Relaxed crystal structures

SiAsSe3 (R-3), relaxed in r2SCAN+rVV10:
{"group": "R-3", "cell": {"a": 6.425, "c": 21.684}, "sites": [["As", "6c", 0, 0, 0.1943], ["Si", "6c", 0, 0, 0.447], ["Se", "18f", -0.0117, 0.3285, 0.5892]]}
